Relaxed structures from a DFT study of interstitial H near the interface of amorphous HfO2 on monolayer WSe2

They can include metastable forms and reference structures, such as a clean host or a free molecule. Learned potentials proposed many of the starting structures, and made any amorphous part.

A periodic cell (H9Hf50O104Se32W16, net moment 1 μB), relaxed in r2SCAN+rVV10:
211
Lattice="13.1978 0 0 0 11.4296 0 0 0 20.1295" pbc="T T T"
Se 5.287 0.688 1.519
Se 6.927 3.501 1.54
Se 10.286 3.499 1.55
Se 8.604 6.401 1.514
Se 1.986 0.627 1.647
Se 8.611 0.647 1.561
Se 11.919 0.663 1.59
Se 0.349 3.502 1.59
Se 3.609 3.468 1.619
Se 1.982 6.369 1.604
Se 5.243 6.376 1.556
Se 11.917 6.364 1.568
Se 0.343 9.225 1.595
Se 10.277 9.245 1.567
Se 3.591 9.289 1.634
Se 6.959 9.27 1.567
W 8.616 2.568 3.195
W 3.628 5.406 3.243
W 6.951 5.443 3.172
W 10.245 5.419 3.198
W 5.28 8.301 3.205
W 8.619 8.292 3.207
W 11.893 8.264 3.246
W 10.271 11.137 3.242
W 6.904 11.193 3.232
W 1.967 2.542 3.288
W 5.295 2.517 3.25
W 11.895 2.558 3.258
W 0.333 5.409 3.257
W 1.968 8.268 3.274
W 0.316 11.109 3.291
W 3.725 11.192 3.288
Se 6.984 3.536 4.84
Se 5.305 6.386 4.834
Se 8.59 6.376 4.848
Se 2 0.628 4.949
Se 8.6 0.679 4.887
Se 11.88 0.666 4.946
Se 0.319 3.52 4.941
Se 3.631 3.502 4.913
Se 10.224 3.533 4.881
Se 1.978 6.356 4.917
Se 11.864 6.358 4.911
Se 0.325 9.201 4.945
Se 3.659 9.235 4.921
Se 6.949 9.243 4.867
Se 10.24 9.228 4.909
Se 5.375 0.712 5.027
H 2.94 5.81 7.033
H 5.886 6.646 7.038
O 5.438 3.449 7.258
H 8.502 7.103 7.29
H 0.408 0.362 7.478
O 0.991 2.094 7.732
O 3.562 6.099 7.718
O 0.157 10.879 7.703
O 10.987 2.571 7.758
O 6.177 6.309 7.902
Hf 5.984 1.715 8.009
O 8.421 7.757 8
O 2.847 9.382 8.203
O 4.053 0.97 8.279
O 7.998 1.355 8.421
Hf 12.724 3.186 8.525
O 13.125 5.067 8.475
O 1.07 7.684 8.556
Hf 5.032 4.7 8.725
O 11.974 8.679 8.921
O 6.056 11.145 8.93
O 10.709 6.435 9.026
Hf 2.414 1.885 9.069
O 3.207 3.781 9.149
Hf 3.02 7.51 9.111
Hf 0.687 9.671 9.089
Hf 9.905 2.027 9.245
Hf 10.039 8.304 9.297
Hf 4.109 10.485 9.269
O 5.034 8.531 9.357
Hf 6.862 7.487 9.481
O 8.803 3.755 9.585
Hf 12.76 6.709 9.557
O 9.88 11.177 9.632
O 5.866 2.902 9.673
O 2.13 11.389 9.781
O 8.129 9.205 9.878
Hf 7.821 11.233 9.871
O 11.736 1.36 10.162
O 0.842 2.917 10.189
O 6.529 5.487 10.196
O 4.101 6.038 10.221
O 11.339 3.698 10.279
Hf 9.914 5.228 10.578
O 1.656 6.222 10.599
O 2.268 9.035 10.648
O 8.823 7.047 10.725
O 13.092 10.603 10.936
Hf 7.325 3.315 11.007
Hf 2.404 4.344 10.992
O 8.424 1.447 11.061
O 3.154 2.121 11.143
O 13.152 8.014 11.212
O 10.527 8.993 11.22
Hf 11.173 11.126 11.242
O 11.575 6.068 11.403
O 4.251 10.757 11.362
O 6.426 7.841 11.601
Hf 12.564 2.778 11.664
O 7.066 10.508 11.69
Hf 1.809 10.853 11.811
Hf 5.266 6.063 11.895
O 8.876 4.356 12.104
Hf 1.756 7.677 12.144
Hf 8.478 8.767 12.076
O 6.312 1.892 12.279
Hf 4.395 1.3 12.426
O 0.886 4.184 12.359
O 3.788 4.67 12.39
O 6.357 4.426 12.52
O 3.856 7.796 12.459
O 11.347 1.265 12.643
Hf 5.311 9.368 12.608
O 0.676 1.144 12.728
Hf 11.733 7.646 12.671
O 9.394 10.67 12.869
H 13.002 0.816 13.042
Hf 7.656 0.515 13.141
O 1.43 9.433 13.186
O 2.923 0.204 13.334
O 11.772 3.73 13.294
O 9.779 8.075 13.531
O 0.469 7.021 13.58
O 5.591 11.297 13.624
O 7.198 8.962 13.722
O 11.997 9.474 13.747
O 8.617 2.244 13.776
Hf 7.873 4.222 13.929
O 3.742 2.469 14.018
Hf 0.046 5.016 14.119
O 8.007 6.223 14.116
O 5.269 6.304 14.067
Hf 10.579 2.397 14.23
O 11.458 6.187 14.169
Hf 4.305 4.372 14.438
Hf 1.942 1.54 14.567
O 2.699 5.605 14.569
O 4.85 8.999 14.62
O 0.663 3.052 14.826
Hf 10.294 9.965 14.785
O 7.676 0.034 15.134
O 10.544 0.566 15.095
O 6.26 3.868 15.078
O 9.621 4.249 15.149
Hf 6.663 7.553 15.098
Hf 9.771 6.479 15.187
Hf 0.389 9.329 15.155
Hf 3.536 7.3 15.251
O 1.21 11.25 15.464
Hf 5.614 10.763 15.585
O 2.219 8.684 15.795
O 10.205 8.304 16.002
O 11.482 2.607 16.099
O 13.173 5.128 16.12
O 11.966 10.16 16.192
O 5.216 7.123 16.419
O 2.314 2.08 16.504
O 4.218 4.001 16.542
O 7.957 6.872 16.469
O 13.149 7.84 16.64
O 6.662 9.393 16.628
O 6.041 1.148 16.705
O 3.992 11.1 16.815
O 8.11 2.866 16.89
Hf 0.22 3.209 16.925
Hf 8.233 0.784 17.028
O 9.564 10.652 16.956
Hf 11.408 0.57 17.052
Hf 6.177 3.386 17.077
O 10.192 5.827 17.12
O 2.971 6.547 17.051
Hf 10.083 3.726 17.268
Hf 1.929 0.12 17.444
O 0.07 1.173 17.591
Hf 12.407 6.164 17.821
Hf 1.731 7.969 17.83
O 9.95 1.649 17.933
Hf 10.619 8.996 17.875
O 6.455 5.132 18.042
Hf 3.201 3.131 18.123
O 11.905 4.119 18.14
Hf 4.726 6.439 18.225
O 1.381 9.909 18.291
O 1.395 3.75 18.39
Hf 8.133 6.414 18.352
Hf 5.04 0.523 18.483
O 7.283 0.034 18.614
Hf 6.969 9.413 18.62
O 5.203 2.603 18.68
O 8.807 8.408 18.651
O 3.083 1.135 18.814
O 11.372 7.52 18.832
O 11.5 10.666 18.766
O 8.992 4.566 18.934
O 0.805 6.586 18.86
O 6.427 7.466 18.925
O 3.611 8.027 18.95
O 3.599 4.97 19.162
H 4.085 8.87 19.194
O 5.165 10.077 19.154
H 12.372 10.567 19.177
H 2.688 5.299 19.304
H 8.494 3.99 19.533

A periodic cell (H9Hf50O104Se32W16, charge -1), relaxed in r2SCAN+rVV10:
211
Lattice="13.1978 0 0 0 11.4296 0 0 0 20.1295" pbc="T T T"
Se 8.672 6.406 1.541
Se 2.043 0.658 1.636
Se 5.341 0.694 1.619
Se 8.685 0.669 1.56
Se 11.982 0.671 1.6
Se 0.414 3.523 1.601
Se 3.677 3.501 1.62
Se 6.999 3.519 1.551
Se 10.349 3.518 1.561
Se 2.047 6.395 1.619
Se 5.309 6.385 1.575
Se 11.993 6.377 1.598
Se 0.415 9.243 1.609
Se 3.67 9.282 1.627
Se 7.028 9.271 1.573
Se 10.34 9.255 1.581
W 8.679 2.582 3.212
W 7.016 5.439 3.194
W 10.32 5.43 3.219
W 5.354 8.319 3.22
W 8.675 8.306 3.224
W 7.034 11.17 3.241
W 2.04 2.561 3.293
W 5.362 2.603 3.267
W 11.96 2.574 3.267
W 0.403 5.427 3.277
W 3.681 5.42 3.26
W 2.055 8.297 3.29
W 11.964 8.282 3.263
W 0.404 11.138 3.298
W 3.703 11.158 3.303
W 10.321 11.156 3.254
Se 5.364 6.397 4.842
Se 5.401 0.702 4.942
Se 8.675 0.696 4.908
Se 11.947 0.676 4.947
Se 0.388 3.533 4.95
Se 3.691 3.527 4.936
Se 10.296 3.543 4.902
Se 7.054 3.558 4.87
Se 2.04 6.383 4.934
Se 8.658 6.385 4.861
Se 11.938 6.377 4.933
Se 3.731 9.236 4.946
Se 10.306 9.244 4.92
Se 7.019 9.251 4.891
Se 2.05 0.661 4.976
Se 0.398 9.229 4.96
H 5.902 6.543 7.001
O 5.458 3.417 7.257
H 2.801 5.516 7.285
H 8.424 7.007 7.343
H 0.354 0.334 7.574
O 3.554 6.005 7.641
O 0.952 2.087 7.74
O 10.987 2.426 7.794
O 0.086 10.848 7.763
O 6.194 6.214 7.864
O 8.325 7.725 7.983
Hf 5.96 1.693 8.081
O 2.77 9.443 8.111
O 3.983 0.959 8.241
O 13.045 5.053 8.343
O 7.969 1.307 8.417
O 1.029 7.65 8.476
Hf 12.673 3.181 8.561
Hf 5.018 4.673 8.74
O 10.607 6.388 8.933
O 11.896 8.609 8.862
Hf 3.031 7.547 8.977
O 5.989 11.182 8.988
Hf 2.388 1.897 9.072
O 5.039 8.636 9.127
Hf 0.652 9.606 9.128
O 3.174 3.835 9.156
Hf 9.911 1.976 9.332
Hf 9.947 8.261 9.29
Hf 4.024 10.493 9.277
Hf 12.668 6.692 9.435
Hf 6.72 7.472 9.451
O 8.76 3.694 9.569
O 5.8 2.839 9.695
O 9.852 11.15 9.71
O 8.052 9.174 9.833
O 2.062 0.004 9.867
Hf 7.789 11.204 9.883
O 4.413 6.359 10.049
O 0.791 2.938 10.181
O 11.294 3.66 10.238
O 6.562 5.339 10.211
O 11.671 1.323 10.338
Hf 9.876 5.18 10.517
O 1.872 6.166 10.462
O 2.343 8.961 10.492
O 8.794 7.021 10.715
O 12.998 10.532 10.94
Hf 7.279 3.327 11.012
Hf 2.29 4.251 11.047
O 8.392 1.427 11.07
O 3.218 2.18 11.089
O 13.192 7.956 11.066
O 10.474 8.951 11.197
O 11.541 6.073 11.285
O 4.336 10.76 11.336
Hf 11.113 11.073 11.384
O 6.398 7.854 11.543
O 7.088 10.48 11.71
Hf 12.578 2.679 11.793
Hf 5.267 6.073 11.875
Hf 1.545 11.061 11.918
Hf 1.813 7.616 11.986
O 8.833 4.356 12.079
Hf 8.441 8.712 12.072
O 6.29 1.881 12.274
O 3.74 4.78 12.315
Hf 4.384 1.264 12.376
O 0.79 4.323 12.36
O 3.877 7.776 12.414
O 0.903 1.558 12.529
O 6.294 4.402 12.566
Hf 11.734 7.608 12.594
Hf 5.259 9.363 12.603
O 11.321 1.209 12.806
O 9.387 10.656 12.898
O 1.612 9.354 13.04
Hf 7.634 0.509 13.129
O 2.919 0.217 13.329
O 11.749 3.715 13.356
O 0.463 6.981 13.415
O 9.743 8.039 13.511
H 0.311 11.169 13.485
O 11.913 9.452 13.567
O 5.58 11.3 13.62
O 7.108 8.903 13.702
O 8.566 2.244 13.768
O 3.716 2.529 13.943
Hf 7.872 4.225 13.916
O 5.247 6.325 14.042
O 7.985 6.223 14.111
O 11.439 6.205 14.13
Hf 0 5.066 14.166
Hf 10.534 2.374 14.273
Hf 4.334 4.406 14.408
Hf 1.909 1.627 14.455
O 2.7 5.602 14.592
O 4.722 9.029 14.627
Hf 0.468 9.75 14.723
Hf 10.305 10.002 14.789
O 0.678 3.173 14.866
O 6.276 3.892 15.089
O 9.613 4.247 15.138
Hf 6.609 7.531 15.1
O 7.658 11.334 15.111
Hf 9.758 6.496 15.169
O 10.14 0.645 15.335
Hf 3.393 7.341 15.255
O 1.452 11.347 15.521
Hf 5.599 10.749 15.565
O 1.831 8.558 15.737
O 12.054 10.448 15.835
O 10.23 8.334 15.965
O 11.51 2.566 16.108
O 13.079 5.211 16.229
O 7.946 6.882 16.45
O 5.117 7.107 16.381
O 2.301 2.157 16.503
O 4.251 4.036 16.526
O 6.069 1.152 16.645
O 6.619 9.334 16.59
Hf 8.345 0.738 16.909
O 8.145 2.821 16.871
Hf 0.231 3.236 16.929
O 4.025 11.089 16.863
Hf 11.418 0.526 17.14
Hf 6.217 3.401 17.071
O 10.16 5.802 17.108
O 2.861 6.647 17.075
O 9.699 10.541 17.147
O 12.666 7.957 17.2
Hf 10.083 3.69 17.269
Hf 1.959 0.195 17.478
O 0.094 1.19 17.626
Hf 1.53 8.019 17.827
Hf 10.793 8.785 17.892
O 9.98 1.639 17.997
O 6.455 5.155 18.032
Hf 3.22 3.165 18.084
Hf 12.318 6.067 18.101
O 11.863 4.02 18.228
Hf 4.689 6.507 18.209
Hf 8.17 6.418 18.328
O 1.38 9.97 18.345
Hf 5.106 0.535 18.432
O 1.409 3.781 18.408
O 7.339 0.019 18.511
Hf 7.023 9.409 18.548
O 8.804 8.377 18.633
O 11.811 10.448 18.647
O 5.243 2.615 18.668
O 3.145 1.187 18.826
H 12.774 10.319 18.798
O 8.977 4.534 18.936
O 6.409 7.482 18.912
O 3.547 8.095 18.92
O 0.803 6.584 18.983
O 3.59 5.02 19.148
O 11.04 7.222 19.099
H 2.664 5.334 19.234
H 4.023 8.924 19.172
O 5.25 10.132 19.212
H 8.429 3.948 19.475

A periodic cell (H9Hf50O104Se32W16, charge -1), relaxed in r2SCAN+rVV10:
211
Lattice="13.1978 0 0 0 11.4296 0 0 0 20.1295" pbc="T T T"
Se 8.678 0.641 1.548
Se 6.992 3.493 1.537
Se 10.34 3.493 1.546
Se 8.665 6.387 1.534
Se 2.034 0.631 1.622
Se 11.972 0.645 1.589
Se 5.335 0.665 1.605
Se 0.405 3.494 1.58
Se 3.669 3.468 1.605
Se 2.039 6.368 1.595
Se 5.307 6.361 1.557
Se 11.975 6.357 1.569
Se 0.404 9.22 1.592
Se 7.024 9.244 1.565
Se 10.329 9.23 1.568
Se 3.665 9.259 1.611
W 8.672 2.555 3.196
W 0.391 5.401 3.249
W 3.675 5.392 3.238
W 7.008 5.413 3.181
W 10.312 5.405 3.204
W 5.346 8.291 3.207
W 8.668 8.282 3.22
W 11.954 8.256 3.246
W 7.026 11.144 3.231
W 10.313 11.129 3.243
W 2.031 2.536 3.278
W 11.952 2.55 3.251
W 5.355 2.574 3.251
W 2.047 8.271 3.269
W 0.396 11.112 3.286
W 3.696 11.133 3.29
Se 5.354 6.365 4.829
Se 5.391 0.677 4.931
Se 8.667 0.671 4.896
Se 11.94 0.654 4.934
Se 0.38 3.512 4.931
Se 3.682 3.502 4.919
Se 7.048 3.529 4.854
Se 10.288 3.517 4.886
Se 11.932 6.349 4.912
Se 2.031 6.353 4.907
Se 8.65 6.357 4.852
Se 0.392 9.2 4.941
Se 3.719 9.208 4.93
Se 7.007 9.225 4.882
Se 10.303 9.219 4.911
Se 2.041 0.637 4.961
H 5.762 6.748 7.061
O 5.471 3.46 7.251
H 2.779 5.681 7.258
H 8.482 7.046 7.325
H 0.38 0.367 7.527
O 3.526 6.11 7.696
O 0.139 10.863 7.662
O 0.942 2.089 7.755
O 10.958 2.535 7.804
O 6.108 6.367 7.88
O 8.396 7.744 7.988
Hf 5.956 1.749 8.098
O 2.833 9.391 8.179
O 4.022 0.982 8.252
O 7.959 1.367 8.439
O 13.089 5.041 8.494
O 1.042 7.684 8.529
Hf 12.684 3.154 8.616
Hf 5.005 4.737 8.713
O 11.94 8.658 8.9
O 10.68 6.408 9.015
O 6.015 11.16 8.953
Hf 2.403 1.916 9.074
O 3.183 3.817 9.104
Hf 2.987 7.534 9.141
Hf 0.658 9.669 9.086
Hf 9.928 2.043 9.348
Hf 10.013 8.272 9.308
Hf 4.06 10.5 9.288
O 4.999 8.543 9.361
Hf 6.832 7.502 9.486
O 8.764 3.765 9.591
Hf 12.736 6.704 9.554
O 5.803 2.927 9.7
O 9.87 11.259 9.708
O 2.092 11.412 9.749
O 8.115 9.222 9.847
Hf 7.799 11.247 9.879
O 11.817 1.363 10.174
O 0.865 2.97 10.213
O 6.499 5.505 10.152
O 4.077 6.027 10.221
O 11.282 3.651 10.328
Hf 9.908 5.204 10.597
O 1.658 6.284 10.578
O 2.245 9.05 10.605
O 8.79 7.048 10.714
O 13.074 10.577 10.889
Hf 7.296 3.341 11.016
Hf 2.381 4.401 10.98
O 8.342 1.467 11.077
O 3.188 2.105 11.096
O 13.118 8.016 11.2
O 10.49 9.004 11.204
Hf 11.196 11.143 11.296
O 11.56 6.084 11.384
O 4.195 10.772 11.374
O 6.388 7.853 11.579
O 7.026 10.52 11.677
Hf 12.652 2.705 11.78
Hf 1.738 11.019 11.799
Hf 5.234 6.068 11.909
O 8.876 4.333 12.117
Hf 1.71 7.77 12.145
Hf 8.441 8.778 12.067
O 6.26 1.947 12.328
O 0.877 4.327 12.338
O 3.774 4.668 12.385
O 3.815 7.814 12.429
O 0.742 1.273 12.547
Hf 4.33 1.345 12.503
O 6.38 4.483 12.488
O 11.191 1.31 12.61
Hf 5.253 9.385 12.591
Hf 11.678 7.673 12.66
O 9.342 10.669 12.865
Hf 7.624 0.547 13.119
O 1.371 9.531 13.141
O 2.869 0.215 13.388
O 11.901 3.694 13.415
O 9.715 8.047 13.49
O 5.563 11.309 13.615
O 0.423 7.206 13.663
O 7.131 8.943 13.7
O 11.891 9.542 13.654
O 8.605 2.238 13.788
Hf 7.854 4.183 13.936
O 3.604 2.499 14.005
O 7.977 6.194 14.096
O 11.447 6.201 14.131
O 5.205 6.296 14.062
Hf 0.122 5.106 14.167
Hf 10.618 2.381 14.257
Hf 1.617 1.449 14.499
Hf 4.183 4.338 14.455
O 2.607 5.663 14.538
O 4.773 9.003 14.612
Hf 10.21 10.018 14.781
H 12.859 1.236 14.879
O 0.936 3.359 14.899
O 6.19 3.841 15.028
O 9.615 4.252 15.134
Hf 9.758 6.457 15.149
Hf 6.637 7.518 15.061
Hf 0.331 9.337 15.051
O 7.689 11.358 15.09
O 10.24 0.644 15.257
Hf 3.503 7.295 15.269
O 1.331 11.072 15.535
Hf 5.622 10.734 15.553
O 2.047 8.538 15.799
O 10.196 8.307 15.915
O 11.933 10.248 16.035
O 11.486 2.676 16.152
O 13.08 5.22 16.195
O 7.951 6.861 16.421
O 5.206 7.11 16.409
O 2.241 2.016 16.507
O 4.191 3.975 16.534
O 6.072 1.131 16.63
O 6.674 9.34 16.568
O 4.044 11.037 16.849
Hf 8.339 0.759 16.917
O 8.129 2.857 16.872
Hf 0.254 3.22 16.876
O 12.895 8.01 16.868
Hf 11.475 0.587 17.033
Hf 6.187 3.365 17.033
O 10.162 5.828 17.122
O 2.97 6.554 17.087
O 9.612 10.558 17.058
Hf 10.088 3.714 17.291
Hf 1.949 0.105 17.452
O 0.103 1.181 17.657
Hf 10.85 8.906 17.755
O 9.991 1.632 17.941
Hf 1.688 7.98 17.851
O 6.464 5.116 18.001
Hf 12.367 6.097 17.963
Hf 3.199 3.079 18.08
O 11.88 4.103 18.235
Hf 4.759 6.443 18.219
Hf 8.196 6.422 18.293
Hf 5.105 0.484 18.422
O 1.419 3.786 18.351
O 1.428 9.906 18.393
O 7.344 0.032 18.515
Hf 7.103 9.406 18.512
O 5.237 2.57 18.642
O 8.887 8.364 18.582
O 11.7 10.579 18.675
O 3.146 1.108 18.819
O 0.815 6.596 18.917
O 6.479 7.474 18.898
O 3.633 8.049 18.941
O 8.982 4.559 18.966
O 11.277 7.427 18.95
H 12.625 10.477 18.963
O 3.639 4.939 19.146
H 2.719 5.264 19.219
H 4.131 8.882 19.161
O 5.303 10.079 19.187
H 8.395 3.986 19.477

A periodic cell (H9Hf50O104Se32W16, net moment 1 μB), relaxed in r2SCAN+rVV10:
211
Lattice="13.1978 0 0 0 11.4296 0 0 0 20.1295" pbc="T T T"
Se 8.675 0.636 1.542
Se 6.995 3.488 1.536
Se 10.342 3.49 1.546
Se 8.662 6.383 1.534
Se 2.04 0.628 1.614
Se 11.973 0.634 1.586
Se 5.338 0.658 1.612
Se 0.406 3.49 1.576
Se 3.676 3.462 1.601
Se 11.976 6.347 1.565
Se 2.048 6.366 1.587
Se 5.31 6.354 1.564
Se 0.404 9.216 1.589
Se 3.671 9.249 1.606
Se 7.027 9.237 1.564
Se 10.33 9.225 1.568
W 8.676 2.548 3.197
W 11.956 2.536 3.249
W 0.409 5.405 3.244
W 3.672 5.376 3.239
W 7.011 5.402 3.185
W 10.304 5.407 3.204
W 11.958 8.241 3.243
W 5.352 8.293 3.208
W 8.672 8.274 3.222
W 7.031 11.133 3.232
W 10.304 11.13 3.241
W 2.027 2.532 3.274
W 5.36 2.578 3.255
W 2.041 8.265 3.267
W 0.411 11.113 3.284
W 3.693 11.118 3.288
Se 5.352 6.357 4.827
Se 11.943 0.644 4.932
Se 5.39 0.668 4.924
Se 8.667 0.667 4.901
Se 0.382 3.509 4.926
Se 3.686 3.493 4.925
Se 7.051 3.522 4.862
Se 10.293 3.513 4.884
Se 11.938 6.34 4.91
Se 2.037 6.352 4.913
Se 8.65 6.352 4.859
Se 0.391 9.197 4.94
Se 3.718 9.199 4.932
Se 7.012 9.219 4.889
Se 10.308 9.215 4.908
Se 2.046 0.636 4.963
H 5.699 6.801 7.086
O 5.477 3.464 7.243
H 2.725 5.616 7.378
H 8.489 7.009 7.356
H 0.382 0.368 7.534
O 0.147 10.857 7.638
O 0.939 2.096 7.745
O 3.505 6.098 7.687
O 10.958 2.538 7.797
O 6.08 6.39 7.873
O 8.397 7.733 7.989
Hf 5.952 1.758 8.117
O 4.017 0.988 8.24
O 2.841 9.392 8.164
O 7.956 1.371 8.434
O 13.091 5.046 8.476
O 1.041 7.69 8.524
Hf 12.682 3.161 8.619
Hf 5.002 4.747 8.711
O 11.939 8.661 8.895
O 10.68 6.41 9.012
O 6.011 11.168 8.954
Hf 2.4 1.92 9.072
O 3.181 3.822 9.096
Hf 2.987 7.542 9.143
Hf 0.652 9.672 9.083
Hf 9.929 2.047 9.348
Hf 10.012 8.274 9.312
Hf 4.056 10.504 9.284
O 4.995 8.547 9.36
Hf 6.829 7.508 9.49
O 8.765 3.769 9.588
Hf 12.736 6.706 9.551
O 5.796 2.939 9.704
O 9.87 11.263 9.706
O 2.088 11.414 9.739
O 8.114 9.225 9.839
Hf 7.8 11.25 9.877
O 6.5 5.513 10.139
O 11.815 1.369 10.174
O 0.865 2.976 10.211
O 4.073 6.025 10.22
O 11.286 3.658 10.323
Hf 9.909 5.209 10.598
O 1.655 6.287 10.573
O 2.247 9.052 10.593
O 8.793 7.052 10.718
O 13.075 10.584 10.883
Hf 7.301 3.346 11.016
Hf 2.381 4.405 10.98
O 8.344 1.472 11.073
O 3.186 2.104 11.09
O 13.117 8.023 11.195
O 10.49 9.009 11.204
Hf 11.197 11.147 11.296
O 11.563 6.089 11.38
O 4.19 10.777 11.37
O 6.386 7.857 11.576
O 7.029 10.523 11.674
Hf 12.652 2.711 11.782
Hf 1.741 11.031 11.794
Hf 5.232 6.071 11.907
O 8.881 4.331 12.116
Hf 1.707 7.776 12.14
Hf 8.441 8.782 12.069
O 6.263 1.954 12.327
O 0.879 4.332 12.341
O 3.776 4.667 12.386
O 3.813 7.817 12.423
O 0.744 1.281 12.548
Hf 4.333 1.352 12.501
O 6.387 4.494 12.482
O 11.194 1.313 12.613
Hf 5.249 9.389 12.585
Hf 11.679 7.677 12.659
O 9.343 10.673 12.866
Hf 7.626 0.551 13.117
O 1.373 9.541 13.135
O 2.871 0.221 13.386
O 11.905 3.697 13.422
O 9.717 8.051 13.493
O 11.892 9.549 13.649
O 5.564 11.314 13.608
O 0.425 7.217 13.663
O 7.127 8.946 13.698
O 8.608 2.24 13.792
Hf 7.856 4.185 13.934
O 3.604 2.503 14.006
O 7.98 6.196 14.093
O 11.451 6.206 14.132
O 5.2 6.298 14.059
Hf 0.127 5.112 14.173
Hf 10.622 2.382 14.259
Hf 1.623 1.455 14.497
Hf 4.178 4.343 14.456
O 2.602 5.668 14.54
O 4.767 9.008 14.606
Hf 10.213 10.019 14.779
H 12.86 1.24 14.884
O 0.941 3.364 14.908
O 6.189 3.843 15.025
Hf 0.336 9.347 15.038
O 9.616 4.255 15.14
Hf 9.761 6.46 15.147
Hf 6.634 7.516 15.052
O 7.689 11.356 15.089
O 10.237 0.646 15.267
Hf 3.497 7.302 15.268
Hf 5.623 10.736 15.542
O 1.336 11.077 15.532
O 2.036 8.539 15.807
O 10.196 8.309 15.918
O 11.938 10.249 16.033
O 11.489 2.677 16.159
O 13.08 5.223 16.205
O 7.948 6.865 16.416
O 5.202 7.112 16.404
O 2.247 2.015 16.511
O 4.192 3.983 16.539
O 6.072 1.133 16.625
O 6.67 9.337 16.56
Hf 8.346 0.758 16.912
O 8.131 2.858 16.881
Hf 0.255 3.222 16.881
O 12.883 8.008 16.892
O 4.048 11.031 16.85
Hf 11.477 0.585 17.037
Hf 6.187 3.359 17.026
O 10.16 5.833 17.13
O 2.964 6.557 17.09
O 9.618 10.555 17.071
Hf 10.09 3.714 17.292
Hf 1.951 0.103 17.45
O 0.108 1.179 17.66
Hf 10.857 8.901 17.756
O 9.995 1.632 17.948
Hf 1.681 7.98 17.857
O 6.466 5.112 18.002
Hf 12.364 6.098 17.973
Hf 3.201 3.074 18.077
O 11.879 4.104 18.247
Hf 4.758 6.436 18.209
Hf 8.196 6.418 18.281
Hf 5.109 0.48 18.413
O 1.421 3.778 18.364
O 1.429 9.907 18.406
O 7.345 0.026 18.509
Hf 7.104 9.4 18.494
O 5.239 2.564 18.644
O 8.884 8.359 18.592
O 11.718 10.57 18.68
O 3.149 1.102 18.824
O 0.813 6.596 18.937
O 6.474 7.471 18.901
H 12.654 10.458 18.926
O 8.979 4.557 18.977
O 11.274 7.426 18.974
O 3.633 8.04 18.956
O 3.637 4.938 19.156
H 2.714 5.26 19.203
H 4.137 8.872 19.16
O 5.312 10.081 19.209
H 8.358 3.975 19.434
